Relaxed structures from a DFT study of an O vacancy near the interface of nitrided SiO2 on the polar faces of 4H-SiC

They can include metastable forms and reference structures, such as a clean host or a free molecule. Learned potentials proposed many of the starting structures, and made any amorphous part.

A periodic cell (C83H3N13O61Si122), relaxed in HSE06:
282
Lattice="11.0972 0 0 -0.4268 11.089 0 -0.4669 -0.38 26.8402" pbc="T T T"
C 7.989 0.695 0.56
C 2.03 2.058 0.729
C 3.285 7.288 0.704
C 0.202 7.94 0.69
C 10.128 2.935 0.82
C 6.332 6.516 0.768
N 5.006 1.375 0.949
C 1.213 5.056 0.885
N 8.372 8.783 0.912
N 5.404 9.563 0.894
N 10.544 10.966 0.921
N 7.094 3.606 0.995
N 4.193 4.282 0.998
N 9.245 5.82 1.031
N 2.45 10.246 0.965
Si 9.729 1.13 1.328
Si 5.023 7.852 1.306
Si 1.99 8.547 1.347
Si 10.045 9.284 1.313
Si 7.102 10.004 1.277
Si 1.577 0.321 1.379
Si 6.682 1.899 1.369
Si 3.76 2.586 1.384
Si 0.764 3.328 1.443
Si 2.944 5.514 1.444
Si 8.044 7.074 1.422
Si 4.138 10.755 1.386
Si 8.774 4.133 1.454
Si 5.841 4.775 1.457
Si -0.163 6.246 1.484
C 9.683 1.131 3.23
C 4.991 7.772 3.217
C 1.99 8.495 3.243
C 10.125 9.236 3.224
C 7.128 10.028 3.202
C 1.578 0.377 3.266
C 6.71 1.854 3.259
C 3.712 2.589 3.277
C 0.746 3.332 3.308
C 8.83 4.086 3.317
C 5.855 4.827 3.32
C 2.882 5.563 3.311
C -0.121 6.286 3.334
C 7.976 7.055 3.295
C 4.141 10.732 3.269
Si 6.276 0.139 3.893
Si 3.286 0.868 3.907
Si 0.299 1.603 3.898
Si 8.407 2.35 3.903
Si 5.427 3.088 3.912
Si 2.454 3.828 3.926
Si 10.547 4.559 3.935
Si 7.556 5.327 3.936
Si 4.582 6.062 3.92
Si 1.59 6.785 3.921
Si 9.688 7.537 3.918
Si 6.697 8.297 3.874
Si 3.708 9.004 3.878
Si 0.721 9.737 3.885
Si 8.837 10.484 3.858
C 6.276 0.137 5.792
C 3.29 0.874 5.798
C 0.3 1.607 5.787
C 8.412 2.35 5.794
C 5.433 3.093 5.799
C 2.448 3.834 5.807
C 10.549 4.568 5.812
C 7.557 5.325 5.814
C 4.58 6.064 5.804
C 1.588 6.791 5.809
C 9.687 7.537 5.802
C 6.694 8.283 5.78
C 3.71 9.004 5.784
C 0.727 9.736 5.782
C 8.836 10.479 5.762
Si 1.581 0.37 6.404
Si 9.689 1.109 6.398
Si 6.707 1.859 6.423
Si 3.728 2.601 6.419
Si 0.737 3.335 6.414
Si 8.833 4.084 6.412
Si 5.852 4.824 6.428
Si 2.876 5.563 6.423
Si -0.128 6.304 6.415
Si 7.978 7.051 6.424
Si 4.994 7.784 6.425
Si 2.007 8.514 6.428
Si 10.117 9.258 6.416
Si 7.128 9.998 6.412
Si 4.141 10.729 6.42
C 1.585 0.367 8.283
C 9.69 1.105 8.276
C 6.706 1.864 8.311
C 3.735 2.607 8.297
C 0.738 3.339 8.293
C 8.827 4.09 8.283
C 5.848 4.824 8.316
C 2.88 5.564 8.301
C -0.133 6.311 8.29
C 7.98 7.048 8.315
C 4.993 7.779 8.316
C 2.006 8.514 8.325
C 10.119 9.263 8.309
C 7.127 9.996 8.306
C 4.14 10.729 8.316
Si -0.115 -0.103 8.935
Si 7.987 0.631 8.935
Si 4.997 1.368 8.943
Si 2.037 2.082 8.889
Si 10.095 2.839 8.863
Si 7.13 3.595 8.937
Si 1.165 5.099 8.891
Si 9.267 5.808 8.932
Si 6.273 6.549 8.949
Si 8.412 8.774 8.943
Si 5.42 9.498 8.95
Si 4.147 4.331 8.956
Si 3.288 7.282 8.96
Si 0.291 8.024 8.951
Si 2.43 10.239 8.957
C 2.049 2.074 10.749
C 10.089 2.838 10.71
C -0.106 -0.091 10.837
C 7.989 0.637 10.831
C 4.992 1.37 10.838
C 7.137 3.6 10.829
C 1.166 5.113 10.751
C 9.27 5.804 10.83
C 6.277 6.549 10.845
C 8.415 8.782 10.836
C 5.413 9.488 10.849
C 4.154 4.336 10.868
C 3.28 7.276 10.864
C 0.278 8.022 10.856
C 2.423 10.235 10.867
Si 0.735 3.339 11.142
Si 9.711 1.148 11.431
Si 6.7 1.876 11.44
Si 8.866 4.064 11.424
Si 7.991 7.05 11.442
Si 1.591 0.403 11.503
Si 3.707 2.607 11.467
Si 5.876 4.829 11.494
Si 2.846 5.548 11.493
Si -0.124 6.282 11.482
Si 4.986 7.755 11.496
Si 1.982 8.501 11.483
Si 10.119 9.287 11.473
Si 7.119 10.003 11.455
Si 4.139 10.73 11.465
C 0.74 3.335 12.868
C 9.729 1.177 13.328
C 6.684 1.888 13.307
C 8.911 4.043 13.327
C 8.003 7.064 13.311
C 7.11 10.013 13.339
C 3.69 2.624 13.377
C 5.93 4.843 13.421
C 2.825 5.513 13.428
C -0.137 6.26 13.43
C 4.969 7.726 13.415
C 1.96 8.493 13.363
C 10.115 9.325 13.378
C 4.135 10.715 13.356
C 1.593 0.433 13.492
Si 6.256 0.165 13.944
Si 0.354 1.852 13.891
Si 8.409 2.36 13.913
Si 2.211 3.752 13.886
Si -0.381 4.393 13.871
Si 7.719 5.334 13.948
Si 3.677 8.981 13.927
Si 8.804 10.561 13.936
Si 3.338 0.898 14.009
Si 5.428 3.136 13.994
Si 9.678 7.601 13.957
Si 6.699 8.268 13.972
Si 4.555 5.968 14.06
Si 1.554 6.742 14.074
Si 0.72 9.758 14.063
C 0.715 3.333 15.185
O 8.206 5.407 15.531
H 6.713 8.261 15.452
O 3.468 8.912 15.543
O 3.649 0.978 15.631
O 8.395 2.2 15.553
O 8.556 10.751 15.57
N 6.308 0.42 15.685
O 4.535 5.675 15.698
N 9.53 7.813 15.667
N 5.38 3.109 15.753
N 1.564 6.804 15.844
N 0.742 9.466 15.809
Si 7.929 0.766 16.183
Si 5.066 1.473 16.291
H 0.702 3.306 16.275
Si 2.103 8.429 16.282
Si 9.201 6.306 16.462
Si 5.026 4.502 16.731
Si -0.617 8.835 16.689
Si 0.445 6.268 17.117
O 6.175 5.193 17.652
O 0.031 7.75 17.722
O 7.93 0.883 17.762
O 8.344 6.687 17.761
O 2.585 8.437 17.797
O 9.759 9.744 17.816
O 4.929 1.524 17.907
O 3.964 3.943 17.861
Si 6.951 6.336 18.486
O 1.006 5.635 18.55
O 6.071 7.689 18.645
O 0.336 0.649 18.819
Si 4.03 2.588 18.764
O 2.555 1.972 18.971
Si 10.035 10.497 19.214
Si 7.642 0.394 19.264
Si 2.495 8.829 19.339
O 6.068 10.332 19.304
O 2.116 10.4 19.415
Si 1.766 0.724 19.578
Si 5.586 8.821 19.701
O 9.036 -0.194 19.788
O 7.435 5.785 19.919
O 3.994 8.723 19.923
Si 0.65 6.369 19.997
O 7.407 1.732 20.133
O 10.112 6.238 20.144
O 1.457 7.8 20.056
O 4.644 2.796 20.232
O -0.362 9.822 20.552
Si 8.791 5.506 20.757
O 8.931 3.878 20.856
O 6.244 8.445 21.121
O 1.436 0.867 21.171
Si 7.923 2.697 21.337
O 1.166 5.656 21.371
Si 5.14 2.61 21.753
Si 0.22 10.682 21.825
O 6.56 3.375 21.909
O 5.445 1.071 22.173
O 8.542 6.095 22.228
O 7.625 10.398 22.159
O 8.648 1.819 22.491
Si 6.617 9.191 22.486
O 10.535 0.053 22.767
O 4.001 3.116 22.762
O 1.264 9.917 22.799
Si 8.979 0.317 22.999
Si 1.278 5.768 22.976
O 5.327 9.802 23.231
O 7.327 8.137 23.437
Si 5.292 0.221 23.54
O 1.836 4.357 23.5
Si 7.718 6.588 23.501
O 2.319 6.906 23.452
O 6.387 5.689 23.696
O -0.103 6.094 23.743
O 3.735 0.199 23.885
Si 3.179 3.66 24.028
Si 2.034 10.355 24.161
O 8.63 0.007 24.567
O 4.566 7.312 24.676
O 6.151 0.839 24.788
O 4.176 4.684 24.783
Si 5.274 5.862 24.84
O 8.637 6.528 24.809
Si 2.971 7.513 24.791
O 2.542 9.044 24.929
O 1.514 0.138 25.129
O 2.636 2.543 25.064
Si 10.122 6.04 25.105
O -0.053 2.161 25.232
O 8.275 2.351 25.367
Si 7.611 0.85 25.52
O 9.972 4.464 25.489
Si 1.426 1.655 25.69
Si 9.733 2.905 25.843
O 2.537 6.71 26.141
O -0.3 7.131 26.138
O 6.089 5.877 26.227
H 0.785 4.682 26.636

A periodic cell (C166H6N26O123Si244, charge +2), relaxed in HSE06:
565
Lattice="10.6704 11.089 0 -11.524 11.089 0 -0.4669 -0.38 26.8402" pbc="T T T"
C -3.522 11.794 0.564
C 7.563 11.796 0.574
C 3.298 7.293 0.702
C 0.21 7.947 0.698
C -9.484 13.153 0.735
C 1.613 13.152 0.743
C -5.177 17.606 0.747
C 2.868 18.376 0.693
C -0.217 19.028 0.668
C -0.959 2.941 0.824
C -4.755 6.516 0.767
C -1.382 14.031 0.829
C 1.222 5.061 0.888
N -2.716 8.788 0.916
N 8.376 8.788 0.91
N -5.683 9.567 0.896
N 5.41 9.57 0.898
N -0.545 10.972 0.932
N 10.549 10.971 0.92
C 0.797 16.146 0.894
N -1.843 5.824 1.034
N -8.64 10.25 0.962
N 2.456 10.252 0.974
N -6.508 12.468 0.952
N 4.584 12.468 0.963
N -4.419 14.698 0.998
N 6.674 14.698 1.004
N -7.322 15.375 0.997
N 3.774 15.373 1.008
N -2.272 16.911 1.032
Si -6.065 7.853 1.298
Si 5.034 7.856 1.297
Si 1.998 8.551 1.346
Si -1.044 9.29 1.319
Si -3.985 10.01 1.275
Si 7.107 10.011 1.276
Si -1.784 12.226 1.334
Si 9.308 12.226 1.328
Si 1.571 19.636 1.331
Si -1.472 20.374 1.302
Si 0.773 3.334 1.445
Si 2.953 5.52 1.442
Si -3.045 7.077 1.421
Si -6.951 10.76 1.382
Si 4.143 10.761 1.391
Si -9.94 11.414 1.374
Si 1.158 11.416 1.386
Si -4.833 12.993 1.37
Si 6.258 12.994 1.381
Si -7.756 13.68 1.382
Si 3.339 13.68 1.395
Si -5.673 15.87 1.446
Si 2.526 16.606 1.448
Si -3.473 18.165 1.416
Si -2.315 4.137 1.454
Si -0.155 6.251 1.485
Si 0.348 14.422 1.455
Si -2.741 15.226 1.455
Si 5.421 15.868 1.462
Si -0.583 17.337 1.476
C -6.102 7.773 3.215
C 4.998 7.775 3.214
C 1.995 8.499 3.246
C -0.967 9.242 3.234
C -3.962 10.033 3.205
C 7.132 10.032 3.204
C -1.834 12.226 3.24
C 9.26 12.224 3.232
C 1.568 19.584 3.235
C -1.394 20.326 3.219
C 0.75 3.336 3.311
C -2.263 4.089 3.321
C 2.887 5.568 3.311
C -0.117 6.29 3.337
C -3.116 7.058 3.296
C -6.951 10.736 3.267
C 4.145 10.736 3.277
C -9.942 11.47 3.263
C 1.156 11.472 3.278
C -4.806 12.948 3.262
C 6.285 12.949 3.271
C -7.806 13.684 3.276
C 3.289 13.683 3.292
C 0.325 14.424 3.323
C -2.686 15.179 3.324
C -5.661 15.922 3.316
C 5.431 15.919 3.329
C 2.459 16.654 3.318
C -0.542 17.378 3.333
C -3.542 18.147 3.295
Si 0.302 1.607 3.893
Si 2.457 3.833 3.921
Si -0.547 4.563 3.934
Si -3.538 5.331 3.936
Si 4.588 6.066 3.913
Si 1.593 6.79 3.917
Si -1.406 7.541 3.916
Si -4.396 8.301 3.868
Si 6.703 8.3 3.869
Si -7.386 9.007 3.868
Si 3.713 9.008 3.875
Si 0.726 9.743 3.889
Si -2.255 10.492 3.862
Si 8.842 10.487 3.852
Si -5.244 11.233 3.888
Si 5.853 11.232 3.894
Si -8.234 11.961 3.897
Si 2.863 11.962 3.914
Si -0.123 12.697 3.909
Si -3.111 13.445 3.906
Si 7.982 13.444 3.905
Si -6.092 14.182 3.905
Si 5.001 14.181 3.922
Si 2.03 14.921 3.937
Si -0.971 15.653 3.94
Si -3.962 16.419 3.934
Si 4.157 17.154 3.923
Si 1.167 17.877 3.919
Si -1.829 18.627 3.914
Si 0.299 20.828 3.874
C 0.299 1.61 5.785
C 2.447 3.838 5.805
C -0.549 4.572 5.814
C -3.541 5.327 5.817
C 4.583 6.066 5.803
C 1.587 6.795 5.808
C -1.41 7.541 5.804
C -4.402 8.286 5.778
C 6.698 8.284 5.781
C -7.385 9.007 5.777
C 3.712 9.008 5.786
C 0.729 9.744 5.793
C -2.258 10.489 5.774
C 8.837 10.481 5.76
C -5.245 11.232 5.79
C 5.849 11.23 5.797
C -8.233 11.966 5.791
C 2.863 11.966 5.812
C -0.125 12.702 5.807
C -3.108 13.445 5.803
C 7.982 13.442 5.799
C -6.09 14.187 5.795
C 5.001 14.184 5.815
C 2.019 14.926 5.827
C -0.971 15.66 5.826
C -3.961 16.413 5.82
C 4.149 17.153 5.814
C 1.162 17.882 5.814
C -1.83 18.625 5.807
C 0.302 20.828 5.774
Si 0.735 3.337 6.408
Si -2.265 4.087 6.41
Si 2.876 5.566 6.411
Si -0.129 6.307 6.41
Si -3.119 7.053 6.42
Si -6.102 7.788 6.416
Si 4.996 7.787 6.415
Si 2.008 8.515 6.422
Si -0.979 9.261 6.413
Si -3.968 10.002 6.404
Si 7.13 10.002 6.404
Si -6.955 10.733 6.405
Si 4.143 10.732 6.418
Si -9.942 11.463 6.39
Si 1.157 11.467 6.417
Si -1.832 12.208 6.411
Si 9.262 12.201 6.392
Si -4.817 12.955 6.415
Si 6.278 12.951 6.426
Si -7.797 13.692 6.405
Si 3.296 13.69 6.433
Si 0.31 14.428 6.431
Si -2.685 15.174 6.421
Si -5.67 15.913 6.42
Si 5.424 15.916 6.43
Si 2.444 16.654 6.434
Si -0.547 17.393 6.424
Si -3.541 18.14 6.418
Si 1.584 19.608 6.416
Si -1.403 20.351 6.405
C -1.413 1.108 8.275
C 0.733 3.339 8.293
C -2.273 4.092 8.285
C -5.251 4.824 8.321
C 2.875 5.566 8.292
C -0.136 6.312 8.29
C -3.118 7.048 8.317
C -6.104 7.781 8.308
C 4.991 7.783 8.311
C -9.088 8.52 8.315
C 2.004 8.514 8.325
C -0.98 9.262 8.31
C -3.971 9.998 8.301
C 7.125 10 8.303
C -6.955 10.735 8.305
C 4.139 10.733 8.324
C -9.942 11.46 8.271
C 1.159 11.468 8.314
C -1.833 12.21 8.307
C -4.817 12.962 8.309
C 6.272 12.954 8.323
C -7.794 13.696 8.285
C 3.293 13.694 8.324
C 0.306 14.43 8.328
C -2.686 15.179 8.308
C -5.675 15.911 8.314
C 2.44 16.65 8.328
C -0.549 17.395 8.316
C -3.54 18.136 8.318
C -1.403 20.355 8.302
Si -1.008 2.841 8.863
Si -3.967 3.597 8.939
Si 1.16 5.097 8.883
Si -1.832 5.807 8.931
Si 6.269 6.549 8.927
Si -4.827 6.55 8.944
Si -7.807 7.288 8.946
Si 3.286 7.279 8.944
Si 0.289 8.021 8.946
Si -2.688 8.773 8.934
Si 8.414 8.781 8.921
Si -5.68 9.498 8.934
Si 5.42 9.5 8.939
Si -8.667 10.248 8.935
Si 2.433 10.233 8.946
Si -11.64 10.993 8.921
Si -0.548 10.981 8.928
Si -3.548 11.721 8.919
Si 7.557 11.723 8.932
Si -6.527 12.465 8.925
Si -9.492 13.171 8.878
Si 1.593 13.189 8.934
Si -1.417 13.942 8.913
Si -4.387 14.689 8.938
Si -7.385 15.417 8.933
Si 0.731 16.168 8.94
Si -2.251 16.899 8.935
Si -0.128 19.122 8.939
Si 4.563 12.463 8.955
Si 3.721 15.418 8.958
C -1.019 2.837 10.714
C 1.158 5.108 10.746
C -9.483 13.158 10.742
C -3.961 3.599 10.836
C -1.83 5.801 10.836
C -4.825 6.548 10.844
C -7.815 7.281 10.847
C -2.688 8.78 10.83
C 8.414 8.789 10.817
C -5.689 9.488 10.835
C -8.67 10.25 10.842
C -11.635 11.007 10.825
C -0.545 10.987 10.839
C -3.56 11.721 10.818
C 7.554 11.728 10.839
C -6.528 12.473 10.82
C 1.589 13.183 10.838
C -1.424 13.942 10.806
C -4.375 14.701 10.845
C -7.388 15.419 10.839
C 0.728 16.168 10.848
C -2.242 16.902 10.847
C -5.257 17.637 10.825
C -0.136 19.127 10.843
C 3.273 7.267 10.857
C 0.276 8.015 10.859
C 5.41 9.49 10.85
C 2.429 10.217 10.863
C 4.546 12.468 10.864
C 3.725 15.419 10.864
Si 0.726 3.334 11.136
Si -1.39 1.15 11.436
Si -2.233 4.064 11.439
Si -3.11 7.047 11.434
Si -3.991 9.992 11.44
Si 7.121 10.008 11.433
Si -6.955 10.745 11.432
Si 1.169 11.455 11.446
Si -1.857 12.213 11.38
Si -4.831 12.976 11.433
Si 6.267 12.971 11.447
Si -7.827 13.694 11.446
Si 0.293 14.425 11.354
Si -3.539 18.145 11.378
Si -1.402 20.39 11.442
Si -5.226 4.825 11.484
Si 2.833 5.535 11.477
Si -0.127 6.271 11.487
Si -6.113 7.758 11.488
Si 4.973 7.752 11.46
Si -9.095 8.524 11.452
Si 1.979 8.482 11.48
Si -0.988 9.266 11.469
Si 4.137 10.733 11.465
Si -9.938 11.488 11.494
Si 3.272 13.718 11.511
Si -2.662 15.185 11.482
Si -5.681 15.912 11.452
Si 2.444 16.646 11.475
Si -0.542 17.411 11.492
C 0.725 3.322 12.861
C 0.267 14.386 13.221
C -3.539 18.148 13.246
C -1.379 1.172 13.34
C -3.102 7.06 13.299
C -9.094 8.537 13.324
C -4.006 10.002 13.324
C -6.949 10.75 13.31
C -1.864 12.215 13.3
C -4.83 12.996 13.305
C 6.251 12.972 13.316
C -1.419 20.423 13.336
C -2.197 4.047 13.359
C -5.183 4.832 13.399
C 2.807 5.495 13.412
C -0.135 6.246 13.443
C -6.13 7.736 13.421
C 4.953 7.718 13.416
C 1.969 8.463 13.365
C -0.992 9.298 13.382
C 7.103 10.008 13.356
C 4.118 10.722 13.357
C -7.847 13.703 13.354
C 3.233 13.754 13.448
C -5.662 15.917 13.356
C 2.435 16.635 13.364
C -0.527 17.437 13.439
C 1.169 11.446 13.484
C -9.944 11.495 13.501
C -2.621 15.201 13.461
Si -0.149 12.682 13.583
Si 6.68 8.261 13.779
Si 0.354 1.837 13.892
Si -2.695 2.36 13.934
Si 2.199 3.729 13.873
Si -0.378 4.375 13.896
Si -3.427 5.334 13.926
Si -7.388 9.041 13.902
Si 3.665 8.989 13.933
Si -2.33 10.5 13.937
Si -5.27 11.266 13.924
Si -3.129 13.473 13.945
Si -3.949 16.437 13.894
Si -1.86 18.714 13.889
Si 4.515 5.938 14.046
Si -1.427 7.568 13.963
Si -4.402 8.262 13.967
Si -10.394 9.715 14.049
Si 8.815 10.561 13.961
Si 5.811 11.26 13.951
Si -8.199 11.982 13.984
Si 2.903 12.002 14.02
Si -6.124 14.214 13.981
Si 5.006 14.223 14.018
Si 1.824 15.002 14.04
Si 1.239 17.903 14.018
Si -6.524 5.974 14.059
Si 1.556 6.714 14.087
Si 0.714 9.68 14.069
Si -0.815 15.672 14.054
C 0.733 3.297 15.177
H 6.715 8.073 15.419
H -4.379 8.272 15.447
O -3.133 5.466 15.534
O -7.584 9.14 15.526
O -3.902 16.757 15.521
O -2.727 2.189 15.572
O 3.498 8.912 15.554
O -2.561 10.728 15.559
O 8.536 10.741 15.592
O 3.188 12.048 15.639
O -7.898 12.067 15.602
O -3.103 13.259 15.571
C 0.433 15.458 15.603
N -2.251 19.032 15.556
O 4.513 5.654 15.682
N -1.59 7.785 15.674
N -5.232 11.511 15.661
N 5.857 11.48 15.687
N -6.162 14.192 15.743
O 4.153 16.713 15.687
N 1.572 17.932 15.743
N 0.761 9.402 15.803
N 4.966 14.162 15.772
N 0.258 20.309 15.759
N 1.639 6.774 15.862
H 0.207 14.493 16.078
Si -3.619 18.242 16.064
Si -8.883 8.477 16.219
Si -3.618 11.825 16.184
Si 7.478 11.845 16.198
H 0.723 3.269 16.264
Si 2.147 8.405 16.305
Si -6.486 12.548 16.275
Si 4.616 12.531 16.304
Si -2.101 6.324 16.438
Si -0.979 19.453 16.648
O -0.732 5.442 16.686
Si -0.6 8.777 16.7
Si -6.585 15.555 16.738
Si 4.617 15.553 16.751
Si 0.648 16.913 16.831
O -0.61 17.93 17.09
Si 0.614 6.242 17.183
O -3.909 18.382 17.596
O -4.94 5.144 17.712
O 0.037 7.675 17.71
O -5.52 16.269 17.747
O -2.86 6.759 17.764
O 2.615 8.381 17.832
O -8.625 8.502 17.773
O -1.232 9.749 17.812
O -3.645 11.921 17.757
O 7.446 11.913 17.773
O -7.687 14.952 17.806
O 3.52 14.994 17.849
O -6.666 12.573 17.883
O 4.435 12.561 17.908
O -1.356 20.162 18.04
Si -4.2 6.317 18.54
O 0.937 16.618 18.462
O 1.152 5.648 18.611
Si -4.898 17.509 18.567
O -5.131 7.628 18.698
Si -7.631 13.598 18.721
O 0.227 0.379 18.768
Si 3.531 13.634 18.752
O -0.333 11.879 18.943
O -9.115 12.968 18.865
O 2.019 13.082 18.891
O 5.529 7.522 18.977
O 1.81 10.42 19.144
O -5.193 10.297 19.247
Si -1.144 10.492 19.245
Si 7.219 11.284 19.238
Si -3.986 11.385 19.237
Si -1.459 21.235 19.239
Si -8.676 8.805 19.339
Si 2.329 8.9 19.328
O 5.954 10.259 19.281
O -9.027 10.366 19.507
O 8.521 10.394 19.512
Si -9.89 11.738 19.542
Si 1.187 11.87 19.525
Si -5.611 8.789 19.721
O -2.65 10.653 19.716
O -3.96 16.971 19.734
O -3.65 5.767 19.943
O -7.199 8.625 19.939
Si 5.319 8.87 19.863
O -1.298 17.092 19.948
Si 0.331 17.307 19.861
O 0.899 18.842 19.905
Si 0.658 6.359 20.031
O -0.967 6.152 20.117
O 1.331 7.853 20.064
O 3.737 9.013 20.101
O -4.164 12.72 20.115
O 7.17 12.59 20.176
O -7.043 13.778 20.203
O 4.138 13.762 20.231
O -0.429 9.874 20.598
Si -2.678 16.536 20.619
Si -2.287 5.428 20.749
O -2.683 14.91 20.731
O -0.842 20.811 20.695
O -2.152 3.799 20.785
O -4.916 8.494 21.133
O 1.066 11.939 21.147
O -10.25 11.969 21.114
Si -3.125 2.605 21.305
O 6.03 8.538 21.254
Si -3.684 13.751 21.276
O 0.833 16.719 21.301
O 1.198 5.676 21.399
Si 4.72 13.617 21.731
Si -6.469 13.653 21.71
Si 0.209 10.731 21.845
O 6.147 14.378 21.768
O -5.061 14.457 21.775
Si -10.913 10.682 21.877
O 7.654 10.414 22.124
O -2.935 17.155 22.085
O -2.514 5.978 22.239
O -3.425 10.388 22.168
O -6.103 12.14 22.176
O 5.055 12.094 22.19
O -2.419 1.829 22.541
Si -4.451 9.196 22.494
O -2.969 12.932 22.477
Si 6.641 9.233 22.555
O -7.577 14.179 22.738
O 1.226 9.942 22.827
O -9.788 9.977 22.799
O -0.983 11.285 22.757
O 3.644 14.156 22.785
O -0.565 0.033 22.866
Si 0.916 16.83 22.917
Si 1.301 5.788 23.006
Si 8.544 11.405 23.037
Si -2.554 11.451 22.999
O 7.453 8.124 23.341
O -5.7 9.818 23.3
O -3.721 8.09 23.362
O 1.467 15.414 23.432
Si -3.733 17.651 23.391
O 1.942 17.972 23.419
O 1.846 4.381 23.547
Si -3.351 6.54 23.481
O 2.354 6.922 23.452
O 5.463 9.846 23.463
Si -6.204 11.32 23.57
Si 4.885 11.337 23.616
O -5.087 16.796 23.639
O -4.693 5.662 23.69
O -0.464 17.146 23.696
O -0.083 6.127 23.756
O -7.751 11.279 23.947
O 3.314 11.279 23.877
Si 3.194 3.665 24.034
Si 2.79 14.726 24.02
Si -9.038 10.359 24.187
Si 2.038 10.354 24.176
O -2.886 11.127 24.566
O 8.12 11.082 24.578
O 4.243 4.673 24.741
O -6.508 7.303 24.677
O 4.606 7.308 24.658
O -2.823 17.567 24.699
Si -5.803 5.85 24.838
Si 5.333 5.864 24.803
O -2.452 6.519 24.804
Si -8.107 7.493 24.776
Si 3.013 7.517 24.791
O -5.354 11.984 24.795
O 5.683 12.054 24.849
O 3.765 15.766 24.779
O -8.562 9.017 24.919
O 2.568 9.044 24.931
Si -0.962 6.051 25.111
O -8.865 13.641 25.081
O 2.223 13.631 25.067
Si -1.342 17.117 25.059
O -0.034 2.164 25.237
O -9.987 11.229 25.152
O 1.109 11.224 25.161
O -0.462 13.244 25.242
O -2.797 2.363 25.373
O -3.225 13.468 25.376
O -1.097 4.473 25.492
Si -3.897 11.969 25.528
Si 7.16 11.978 25.545
O -1.495 15.557 25.495
Si 1.445 1.663 25.698
Si 1.017 12.746 25.703
Si -1.341 2.915 25.846
Si -1.763 14.004 25.851
O 2.573 6.709 26.137
O -0.296 7.144 26.146
O 2.125 17.781 26.13
O -0.72 18.223 26.111
O -4.994 5.865 26.229
O -5.396 16.971 26.206
H 0.794 4.686 26.639
H 0.373 15.764 26.646
